Relaxed structures: ZrTiAg

A uniaxial stress strained ZrTiAg along [100]. Positive strain is tensile. The atoms and the rest of the lattice relaxed, so that the only stress is the imposed one.

ZrTiAg (I4mm), relaxed in rev-vdW-DF2 (VASP):
{"group": "I4mm", "cell": {"a": 3.115, "c": 11.698}, "sites": [["Ag", "2a", 0, 0, 0.3163], ["Ti", "2a", 0, 0, 0.6656], ["Zr", "2a", 0, 0, 0.999]]}

ZrTiAg (I4mm), relaxed in TM (VASP):
{"group": "I4mm", "cell": {"a": 3.11, "c": 11.709}, "sites": [["Ag", "2a", 0, 0, 0.3165], ["Ti", "2a", 0, 0, 0.6663], ["Zr", "2a", 0, 0, 0.9981]]}

ZrTiAg (I4mm), relaxed in r2SCAN+D3(BJ) (our DFT code):
{"group": "I4mm", "cell": {"a": 3.101, "c": 11.704}, "sites": [["Ag", "2a", 0, 0, 0.3158], ["Ti", "2a", 0, 0, 0.6662], ["Zr", "2a", 0, 0, 0.9989]]}

ZrTiAg (I4mm), relaxed in HSE06 (our DFT code):
{"group": "I4mm", "cell": {"a": 3.12, "c": 11.843}, "sites": [["Ag", "2a", 0, 0, 0.3162], ["Ti", "2a", 0, 0, 0.6647], ["Zr", "2a", 0, 0, 0]]}

ZrTiAg (I4mm), -2% uniaxial strain along [100], relaxed in r2SCAN (our DFT code):
{"group": "Imm2", "cell": {"a": 3.062, "b": 3.124, "c": 11.927}, "sites": [["Ag", "2b", 0, 0.5, 0.3161], ["Ti", "2b", 0, 0.5, 0.6657], ["Zr", "2b", 0, 0.5, 0.9991]]}

ZrTiAg (I4mm), -2% uniaxial strain along [100], relaxed in PBEsol (our DFT code):
{"group": "Imm2", "cell": {"a": 3.027, "b": 3.082, "c": 11.853}, "sites": [["Ag", "2b", 0, 0.5, 0.3166], ["Ti", "2b", 0, 0.5, 0.6657], ["Zr", "2b", 0, 0.5, 0.9986]]}

ZrTiAg (I4mm), -2% uniaxial strain along [100], relaxed in TM (VASP):
{"group": "Imm2", "cell": {"a": 3.048, "b": 3.107, "c": 11.874}, "sites": [["Ag", "2a", 0, 0, 0.3169], ["Ti", "2a", 0, 0, 0.6659], ["Zr", "2a", 0, 0, 0.9981]]}

ZrTiAg (I4mm), -2% uniaxial strain along [100], relaxed in r2SCAN+D3(BJ) (our DFT code):
{"group": "Imm2", "cell": {"a": 3.039, "b": 3.1, "c": 11.862}, "sites": [["Ag", "2a", 0, 0, 0.3163], ["Ti", "2a", 0, 0, 0.6658], ["Zr", "2a", 0, 0, 0.9988]]}

ZrTiAg (I4mm), -2% uniaxial strain along [100], relaxed in HSE06 (our DFT code):
{"group": "Imm2", "cell": {"a": 3.058, "b": 3.124, "c": 11.976}, "sites": [["Ag", "2a", 0, 0, 0.3166], ["Ti", "2a", 0, 0, 0.6642], ["Zr", "2a", 0, 0, 0.0001]]}

ZrTiAg (I4mm), -1% uniaxial strain along [100], relaxed in r2SCAN (our DFT code):
{"group": "Imm2", "cell": {"a": 3.093, "b": 3.125, "c": 11.847}, "sites": [["Ag", "2a", 0, 0, 0.3159], ["Ti", "2a", 0, 0, 0.6659], ["Zr", "2a", 0, 0, 0.9991]]}

ZrTiAg (I4mm), -1% uniaxial strain along [100], relaxed in PBEsol (our DFT code):
{"group": "Imm2", "cell": {"a": 3.058, "b": 3.087, "c": 11.756}, "sites": [["Ag", "2a", 0, 0, 0.3163], ["Ti", "2a", 0, 0, 0.6659], ["Zr", "2a", 0, 0, 0.9987]]}

ZrTiAg (I4mm), -1% uniaxial strain along [100], relaxed in TM (VASP):
{"group": "Imm2", "cell": {"a": 3.08, "b": 3.11, "c": 11.791}, "sites": [["Ag", "2a", 0, 0, 0.3167], ["Ti", "2a", 0, 0, 0.666], ["Zr", "2a", 0, 0, 0.9981]]}

ZrTiAg (I4mm), -1% uniaxial strain along [100], relaxed in r2SCAN+D3(BJ) (our DFT code):
{"group": "Imm2", "cell": {"a": 3.07, "b": 3.101, "c": 11.779}, "sites": [["Ag", "2b", 0, 0.5, 0.3161], ["Ti", "2b", 0, 0.5, 0.666], ["Zr", "2b", 0, 0.5, 0.9988]]}

ZrTiAg (I4mm), -1% uniaxial strain along [100], relaxed in HSE06 (our DFT code):
{"group": "Imm2", "cell": {"a": 3.089, "b": 3.122, "c": 11.906}, "sites": [["Ag", "2a", 0, 0, 0.3164], ["Ti", "2a", 0, 0, 0.6645], ["Zr", "2a", 0, 0, 0.0001]]}

ZrTiAg (I4mm), +1% uniaxial strain along [100], relaxed in r2SCAN (our DFT code):
{"group": "Imm2", "cell": {"a": 3.123, "b": 3.155, "c": 11.699}, "sites": [["Ag", "2b", 0, 0.5, 0.6845], ["Ti", "2b", 0, 0.5, 0.3337], ["Zr", "2b", 0, 0.5, 0.0009]]}

ZrTiAg (I4mm), +1% uniaxial strain along [100], relaxed in PBEsol (our DFT code):
{"group": "Imm2", "cell": {"a": 3.091, "b": 3.12, "c": 11.582}, "sites": [["Ag", "2b", 0, 0.5, 0.6842], ["Ti", "2b", 0, 0.5, 0.3336], ["Zr", "2b", 0, 0.5, 0.0013]]}

ZrTiAg (I4mm), +1% uniaxial strain along [100], relaxed in TM (VASP):
{"group": "Imm2", "cell": {"a": 3.111, "b": 3.142, "c": 11.625}, "sites": [["Ag", "2a", 0, 0, 0.6837], ["Ti", "2a", 0, 0, 0.3335], ["Zr", "2a", 0, 0, 0.0019]]}

ZrTiAg (I4mm), +1% uniaxial strain along [100], relaxed in r2SCAN+D3(BJ) (our DFT code):
{"group": "Imm2", "cell": {"a": 3.1, "b": 3.132, "c": 11.63}, "sites": [["Ag", "2a", 0, 0, 0.6843], ["Ti", "2a", 0, 0, 0.3336], ["Zr", "2a", 0, 0, 0.0012]]}

ZrTiAg (I4mm), +1% uniaxial strain along [100], relaxed in HSE06 (our DFT code):
{"group": "Imm2", "cell": {"a": 3.117, "b": 3.151, "c": 11.777}, "sites": [["Ag", "2b", 0, 0.5, 0.6839], ["Ti", "2b", 0, 0.5, 0.3352], ["Zr", "2b", 0, 0.5, 0]]}

ZrTiAg (I4mm), +2% uniaxial strain along [100], relaxed in r2SCAN (our DFT code):
{"group": "Imm2", "cell": {"a": 3.122, "b": 3.187, "c": 11.624}, "sites": [["Ag", "2b", 0, 0.5, 0.6847], ["Ti", "2b", 0, 0.5, 0.3334], ["Zr", "2b", 0, 0.5, 0.001]]}

ZrTiAg (I4mm), +2% uniaxial strain along [100], relaxed in PBEsol (our DFT code):
{"group": "Imm2", "cell": {"a": 3.092, "b": 3.151, "c": 11.5}, "sites": [["Ag", "2b", 0, 0.5, 0.6844], ["Ti", "2b", 0, 0.5, 0.3333], ["Zr", "2b", 0, 0.5, 0.0013]]}

ZrTiAg (I4mm), +2% uniaxial strain along [100], relaxed in rev-vdW-DF2 (VASP):
{"group": "Imm2", "cell": {"a": 3.115, "b": 3.177, "c": 11.538}, "sites": [["Ag", "2b", 0, 0.5, 0.6841], ["Ti", "2b", 0, 0.5, 0.3339], ["Zr", "2b", 0, 0.5, 0.0011]]}

ZrTiAg (I4mm), +2% uniaxial strain along [100], relaxed in TM (VASP):
{"group": "Imm2", "cell": {"a": 3.111, "b": 3.173, "c": 11.547}, "sites": [["Ag", "2b", 0, 0.5, 0.6839], ["Ti", "2b", 0, 0.5, 0.3333], ["Zr", "2b", 0, 0.5, 0.002]]}

ZrTiAg (I4mm), +2% uniaxial strain along [100], relaxed in r2SCAN+D3(BJ) (our DFT code):
{"group": "Imm2", "cell": {"a": 3.1, "b": 3.163, "c": 11.554}, "sites": [["Ag", "2b", 0, 0.5, 0.6845], ["Ti", "2b", 0, 0.5, 0.3333], ["Zr", "2b", 0, 0.5, 0.0012]]}

ZrTiAg (I4mm), +2% uniaxial strain along [100], relaxed in HSE06 (our DFT code):
{"group": "Imm2", "cell": {"a": 3.114, "b": 3.182, "c": 11.713}, "sites": [["Ag", "2b", 0, 0.5, 0.6841], ["Ti", "2b", 0, 0.5, 0.335], ["Zr", "2b", 0, 0.5, 0]]}

ZrTiAg (I4mm), +2% uniaxial strain along [100], other dimensions held, relaxed in r2SCAN (our DFT code):
{"group": "Imm2", "cell": {"a": 3.124, "b": 3.187, "c": 11.772}, "sites": [["Ag", "2b", 0, 0.5, 0.6846], ["Ti", "2b", 0, 0.5, 0.3338], ["Zr", "2b", 0, 0.5, 0.0007]]}

ZrTiAg (I4mm), +2% uniaxial strain along [100], other dimensions held, relaxed in PBEsol (our DFT code):
{"group": "Imm2", "cell": {"a": 3.089, "b": 3.151, "c": 11.667}, "sites": [["Ag", "2a", 0, 0, 0.6842], ["Ti", "2a", 0, 0, 0.3338], ["Zr", "2a", 0, 0, 0.0011]]}

ZrTiAg (I4mm), +2% uniaxial strain along [100], other dimensions held, relaxed in TM (VASP):
{"group": "Imm2", "cell": {"a": 3.111, "b": 3.173, "c": 11.707}, "sites": [["Ag", "2b", 0, 0.5, 0.6837], ["Ti", "2b", 0, 0.5, 0.3337], ["Zr", "2b", 0, 0.5, 0.0017]]}

ZrTiAg (I4mm), +2% uniaxial strain along [100], other dimensions held, relaxed in r2SCAN+D3(BJ) (our DFT code):
{"group": "Imm2", "cell": {"a": 3.101, "b": 3.163, "c": 11.704}, "sites": [["Ag", "2a", 0, 0, 0.6844], ["Ti", "2a", 0, 0, 0.3337], ["Zr", "2a", 0, 0, 0.001]]}

ZrTiAg (I4mm), +2% uniaxial strain along [100], other dimensions held, relaxed in HSE06 (our DFT code):
{"group": "Imm2", "cell": {"a": 3.12, "b": 3.182, "c": 11.84}, "sites": [["Ag", "2a", 0, 0, 0.684], ["Ti", "2a", 0, 0, 0.3354], ["Zr", "2a", 0, 0, 0.9997]]}
